Relaxed structures from a DFT study of TiCl2 adsorbed on Al-terminated Al3Ti(110)

They can include metastable forms and reference structures, such as a clean host or a free molecule. Learned potentials proposed many of the starting structures, and made any amorphous part.

A slab (Al66Cl2Ti19, net moment 0.5 μB), relaxed in rev-vdW-DF2 with the first 48 atoms held:
87
Lattice="10.842 0 0 -2.7105 12.9145 0 0 0 25" pbc="T T F"
Al 1.355 2.152 6
Al 4.066 2.152 6
Al 6.776 2.152 6
Al 9.487 2.152 6
Al -1.355 6.457 6
Al 1.355 6.457 6
Al 4.066 6.457 6
Al 6.776 6.457 6
Al -1.355 10.762 6
Al 1.355 10.762 6
Al 4.066 10.762 6
Al 6.776 10.762 6
Al 0 0 7.355
Ti 2.711 0 7.355
Al 5.421 0 7.355
Ti 8.132 0 7.355
Ti 0 4.305 7.355
Al 2.71 4.305 7.355
Ti 5.421 4.305 7.355
Al 8.132 4.305 7.355
Al 0 8.61 7.355
Ti 2.711 8.61 7.355
Al 5.421 8.61 7.355
Ti 8.131 8.61 7.355
Al 1.355 2.152 8.71
Al 4.066 2.152 8.71
Al 6.776 2.152 8.71
Al 9.487 2.152 8.71
Al -1.355 6.457 8.71
Al 1.355 6.457 8.71
Al 4.066 6.457 8.71
Al 6.776 6.457 8.71
Al -1.355 10.762 8.71
Al 1.355 10.762 8.71
Al 4.066 10.762 8.71
Al 6.776 10.762 8.71
Ti 0 0 10.066
Al 2.711 0 10.066
Ti 5.421 0 10.066
Al 8.132 0 10.066
Al 0 4.305 10.066
Ti 2.71 4.305 10.066
Al 5.421 4.305 10.066
Ti 8.132 4.305 10.066
Ti 0 8.61 10.066
Al 2.711 8.61 10.066
Ti 5.421 8.61 10.066
Al 8.131 8.61 10.066
Al 6.773 2.149 11.411
Al 1.358 2.156 11.411
Al 4.066 2.152 11.407
Al 9.487 2.152 11.411
Al 1.349 6.447 11.386
Al 4.067 6.456 11.424
Al 6.778 6.453 11.401
Al 9.482 6.457 11.383
Al -1.357 10.767 11.401
Al 1.353 10.764 11.424
Al 4.072 10.772 11.386
Al 6.781 10.763 11.383
Ti -0.006 4.321 12.784
Ti 5.416 4.314 12.787
Ti 2.71 8.61 12.763
Ti 8.131 8.61 12.779
Ti 0.005 12.906 12.786
Ti 5.427 12.899 12.784
Al -0.006 8.587 12.931
Al 5.427 8.633 12.929
Al 0.011 0.019 12.956
Al 2.709 4.319 12.986
Al 8.12 4.286 12.956
Al 2.712 12.901 12.986
Al 9.44 6.445 14.021
Al 6.823 10.775 14.021
Al 6.775 2.146 14.068
Al 1.356 2.159 14.068
Al 4.066 2.152 14.062
Al 9.487 2.152 14.067
Al 1.306 6.409 14.111
Al 4.079 6.461 14.107
Al 6.77 6.463 14.056
Al -1.349 10.757 14.056
Al 1.342 10.76 14.108
Al 4.115 10.81 14.111
Ti 2.708 8.612 15.374
Cl 1.186 7.231 16.476
Cl 4.232 9.99 16.476

A slab (Al66Cl2Ti19), relaxed in rev-vdW-DF2 with the first 48 atoms held:
87
Lattice="10.842 0 0 -2.7105 12.9145 0 0 0 25" pbc="T T F"
Al 1.355 2.152 6
Al 4.066 2.152 6
Al 6.776 2.152 6
Al 9.487 2.152 6
Al -1.355 6.457 6
Al 1.355 6.457 6
Al 4.066 6.457 6
Al 6.776 6.457 6
Al -1.355 10.762 6
Al 1.355 10.762 6
Al 4.066 10.762 6
Al 6.776 10.762 6
Al 0 0 7.355
Ti 2.711 0 7.355
Al 5.421 0 7.355
Ti 8.132 0 7.355
Ti 0 4.305 7.355
Al 2.71 4.305 7.355
Ti 5.421 4.305 7.355
Al 8.132 4.305 7.355
Al 0 8.61 7.355
Ti 2.711 8.61 7.355
Al 5.421 8.61 7.355
Ti 8.131 8.61 7.355
Al 1.355 2.152 8.71
Al 4.066 2.152 8.71
Al 6.776 2.152 8.71
Al 9.487 2.152 8.71
Al -1.355 6.457 8.71
Al 1.355 6.457 8.71
Al 4.066 6.457 8.71
Al 6.776 6.457 8.71
Al -1.355 10.762 8.71
Al 1.355 10.762 8.71
Al 4.066 10.762 8.71
Al 6.776 10.762 8.71
Ti 0 0 10.066
Al 2.711 0 10.066
Ti 5.421 0 10.066
Al 8.132 0 10.066
Al 0 4.305 10.066
Ti 2.71 4.305 10.066
Al 5.421 4.305 10.066
Ti 8.132 4.305 10.066
Ti 0 8.61 10.066
Al 2.711 8.61 10.066
Ti 5.421 8.61 10.066
Al 8.131 8.61 10.066
Al 4.069 2.15 11.412
Al 1.355 2.152 11.416
Al 6.776 2.152 11.404
Al 9.484 2.155 11.412
Al 4.064 6.441 11.401
Al 6.786 6.443 11.433
Al -1.353 6.457 11.395
Al 1.35 6.458 11.39
Al -1.35 10.761 11.389
Al 1.354 10.762 11.395
Al 4.057 10.776 11.434
Al 6.779 10.778 11.401
Ti 8.135 0.008 12.766
Ti -0.003 4.307 12.778
Ti 5.419 4.296 12.766
Ti 2.722 8.601 12.787
Al 5.422 8.61 12.76
Ti 8.122 8.618 12.786
Ti 0.004 12.912 12.778
Al -0.001 0.016 12.985
Al 2.712 4.288 12.984
Al 8.121 4.314 12.984
Al 0.001 8.609 12.953
Al 2.723 12.905 12.984
Al 1.347 6.451 14.024
Al 9.486 6.452 14.04
Al -1.344 10.768 14.022
Al 1.359 10.768 14.04
Al 4.066 2.149 14.067
Al 1.356 2.152 14.076
Al 6.777 2.152 14.055
Al 9.488 2.155 14.067
Al 4.068 6.438 14.101
Al 6.752 6.499 14.123
Al 4.093 10.72 14.124
Al 6.777 10.781 14.103
Ti 5.423 8.609 15.416
Cl 3.99 7.297 16.643
Cl 6.871 9.926 16.627

A slab (Al66Cl2Ti19), relaxed in rev-vdW-DF2 with the first 48 atoms held:
87
Lattice="10.842 0 0 -2.7105 12.9145 0 0 0 25" pbc="T T F"
Al 1.355 2.152 6
Al 4.066 2.152 6
Al 6.776 2.152 6
Al 9.487 2.152 6
Al -1.355 6.457 6
Al 1.355 6.457 6
Al 4.066 6.457 6
Al 6.776 6.457 6
Al -1.355 10.762 6
Al 1.355 10.762 6
Al 4.066 10.762 6
Al 6.776 10.762 6
Al 0 0 7.355
Ti 2.711 0 7.355
Al 5.421 0 7.355
Ti 8.132 0 7.355
Ti 0 4.305 7.355
Al 2.71 4.305 7.355
Ti 5.421 4.305 7.355
Al 8.132 4.305 7.355
Al 0 8.61 7.355
Ti 2.711 8.61 7.355
Al 5.421 8.61 7.355
Ti 8.131 8.61 7.355
Al 1.355 2.152 8.71
Al 4.066 2.152 8.71
Al 6.776 2.152 8.71
Al 9.487 2.152 8.71
Al -1.355 6.457 8.71
Al 1.355 6.457 8.71
Al 4.066 6.457 8.71
Al 6.776 6.457 8.71
Al -1.355 10.762 8.71
Al 1.355 10.762 8.71
Al 4.066 10.762 8.71
Al 6.776 10.762 8.71
Ti 0 0 10.066
Al 2.711 0 10.066
Ti 5.421 0 10.066
Al 8.132 0 10.066
Al 0 4.305 10.066
Ti 2.71 4.305 10.066
Al 5.421 4.305 10.066
Ti 8.132 4.305 10.066
Ti 0 8.61 10.066
Al 2.711 8.61 10.066
Ti 5.421 8.61 10.066
Al 8.131 8.61 10.066
Al 1.364 2.167 11.435
Al 4.069 2.151 11.396
Al 6.772 2.151 11.388
Al 9.484 2.167 11.4
Al -1.355 6.457 11.408
Al 1.356 6.456 11.409
Al 4.066 6.457 11.414
Al 6.776 6.458 11.409
Al -1.353 10.747 11.4
Al 6.767 10.747 11.436
Al 1.36 10.763 11.387
Al 4.062 10.763 11.397
Al 0 0.001 12.76
Ti 8.141 0.012 12.786
Ti -0.004 4.313 12.767
Ti 5.416 4.303 12.777
Ti 2.714 8.611 12.777
Ti 8.134 8.602 12.767
Ti -0.01 12.903 12.785
Al 5.421 0 12.953
Al 2.699 4.298 12.984
Al 8.129 4.32 12.985
Al 0.001 8.595 12.985
Al 5.431 8.617 12.984
Al 4.059 2.159 14.041
Al 6.762 2.16 14.023
Al 1.367 10.755 14.022
Al 4.071 10.755 14.042
Al 1.33 2.11 14.125
Al 9.488 2.17 14.101
Al 1.361 6.446 14.065
Al -1.356 6.457 14.067
Al 4.065 6.457 14.068
Al 6.768 6.469 14.065
Al -1.358 10.746 14.101
Al 6.8 10.805 14.125
Ti 10.839 0.001 15.416
Cl 9.398 1.315 16.635
Cl -1.274 11.6 16.635

A slab (Al66Cl2Ti19), relaxed in rev-vdW-DF2 with the first 48 atoms held:
87
Lattice="10.842 0 0 -2.7105 12.9145 0 0 0 25" pbc="T T F"
Al 1.355 2.152 6
Al 4.066 2.152 6
Al 6.776 2.152 6
Al 9.487 2.152 6
Al -1.355 6.457 6
Al 1.355 6.457 6
Al 4.066 6.457 6
Al 6.776 6.457 6
Al -1.355 10.762 6
Al 1.355 10.762 6
Al 4.066 10.762 6
Al 6.776 10.762 6
Al 0 0 7.355
Ti 2.711 0 7.355
Al 5.421 0 7.355
Ti 8.132 0 7.355
Ti 0 4.305 7.355
Al 2.71 4.305 7.355
Ti 5.421 4.305 7.355
Al 8.132 4.305 7.355
Al 0 8.61 7.355
Ti 2.711 8.61 7.355
Al 5.421 8.61 7.355
Ti 8.131 8.61 7.355
Al 1.355 2.152 8.71
Al 4.066 2.152 8.71
Al 6.776 2.152 8.71
Al 9.487 2.152 8.71
Al -1.355 6.457 8.71
Al 1.355 6.457 8.71
Al 4.066 6.457 8.71
Al 6.776 6.457 8.71
Al -1.355 10.762 8.71
Al 1.355 10.762 8.71
Al 4.066 10.762 8.71
Al 6.776 10.762 8.71
Ti 0 0 10.066
Al 2.711 0 10.066
Ti 5.421 0 10.066
Al 8.132 0 10.066
Al 0 4.305 10.066
Ti 2.71 4.305 10.066
Al 5.421 4.305 10.066
Ti 8.132 4.305 10.066
Ti 0 8.61 10.066
Al 2.711 8.61 10.066
Ti 5.421 8.61 10.066
Al 8.131 8.61 10.066
Al 9.49 2.15 11.412
Al 1.355 2.152 11.403
Al 4.063 2.155 11.411
Al 6.776 2.152 11.416
Al 1.365 6.443 11.432
Al 9.484 6.441 11.402
Al 4.067 6.457 11.394
Al 6.771 6.459 11.389
Al -1.364 10.776 11.434
Al 1.357 10.777 11.4
Al 4.07 10.761 11.39
Al 6.774 10.762 11.395
Ti 2.713 0.008 12.766
Ti -0.003 4.297 12.766
Ti 5.417 4.307 12.778
Al -0.001 8.607 12.76
Ti 2.7 8.618 12.786
Ti 8.141 8.601 12.787
Ti 5.424 12.912 12.779
Al 5.419 0.016 12.986
Al 2.699 4.314 12.983
Al 8.133 4.288 12.985
Al 5.42 8.611 12.953
Al -2.7 12.905 12.985
Al 4.063 6.452 14.039
Al 6.765 6.451 14.021
Al 4.073 10.768 14.024
Al 6.777 10.768 14.042
Al 9.486 2.149 14.067
Al 1.355 2.153 14.055
Al 4.066 2.156 14.067
Al 6.776 2.152 14.076
Al 9.487 6.438 14.106
Al 1.33 6.498 14.121
Al -1.329 10.72 14.125
Al 1.353 10.779 14.098
Ti 0 8.609 15.415
Cl -1.437 7.274 16.624
Cl 1.439 9.917 16.639

A slab (Al66Cl2Ti19, net moment 1.1 μB), relaxed in rev-vdW-DF2 with the first 48 atoms held:
87
Lattice="10.842 0 0 -2.7105 12.9145 0 0 0 25" pbc="T T F"
Al 1.355 2.152 6
Al 4.066 2.152 6
Al 6.776 2.152 6
Al 9.487 2.152 6
Al -1.355 6.457 6
Al 1.355 6.457 6
Al 4.066 6.457 6
Al 6.776 6.457 6
Al -1.355 10.762 6
Al 1.355 10.762 6
Al 4.066 10.762 6
Al 6.776 10.762 6
Al 0 0 7.355
Ti 2.711 0 7.355
Al 5.421 0 7.355
Ti 8.132 0 7.355
Ti 0 4.305 7.355
Al 2.71 4.305 7.355
Ti 5.421 4.305 7.355
Al 8.132 4.305 7.355
Al 0 8.61 7.355
Ti 2.711 8.61 7.355
Al 5.421 8.61 7.355
Ti 8.131 8.61 7.355
Al 1.355 2.152 8.71
Al 4.066 2.152 8.71
Al 6.776 2.152 8.71
Al 9.487 2.152 8.71
Al -1.355 6.457 8.71
Al 1.355 6.457 8.71
Al 4.066 6.457 8.71
Al 6.776 6.457 8.71
Al -1.355 10.762 8.71
Al 1.355 10.762 8.71
Al 4.066 10.762 8.71
Al 6.776 10.762 8.71
Ti 0 0 10.066
Al 2.711 0 10.066
Ti 5.421 0 10.066
Al 8.132 0 10.066
Al 0 4.305 10.066
Ti 2.71 4.305 10.066
Al 5.421 4.305 10.066
Ti 8.132 4.305 10.066
Ti 0 8.61 10.066
Al 2.711 8.61 10.066
Ti 5.421 8.61 10.066
Al 8.131 8.61 10.066
Al 1.351 2.162 11.396
Al 4.07 2.163 11.396
Al 6.781 2.154 11.38
Al 9.483 2.154 11.379
Al -1.354 6.46 11.407
Al 1.355 6.457 11.409
Al 4.065 6.456 11.411
Al 6.776 6.459 11.409
Al -1.349 10.745 11.429
Al 1.35 10.745 11.429
Al 4.068 10.763 11.403
Al 6.775 10.763 11.404
Ti 2.711 0.038 12.745
Ti 8.132 -0.001 12.776
Ti -0.001 4.283 12.786
Ti 5.423 4.282 12.787
Ti 2.711 8.61 12.783
Ti 8.133 8.613 12.785
Al 2.711 12.91 12.932
Al 8.131 12.909 12.93
Al 2.71 4.285 13.013
Al 8.133 4.327 12.951
Al 0.001 8.612 12.951
Al 5.421 8.594 12.966
Al 6.809 2.154 14.015
Al 9.455 2.154 14.014
Al 1.307 2.167 14.13
Al 4.115 2.169 14.13
Al 4.066 6.447 14.067
Al 6.774 6.446 14.068
Al -1.348 6.457 14.063
Al 1.352 6.458 14.064
Al -1.366 10.711 14.137
Al 1.367 10.71 14.136
Al 4.073 10.762 14.062
Al 6.769 10.762 14.063
Ti 2.716 0.003 15.309
Cl 0.975 1.188 16.404
Cl 4.453 1.187 16.407
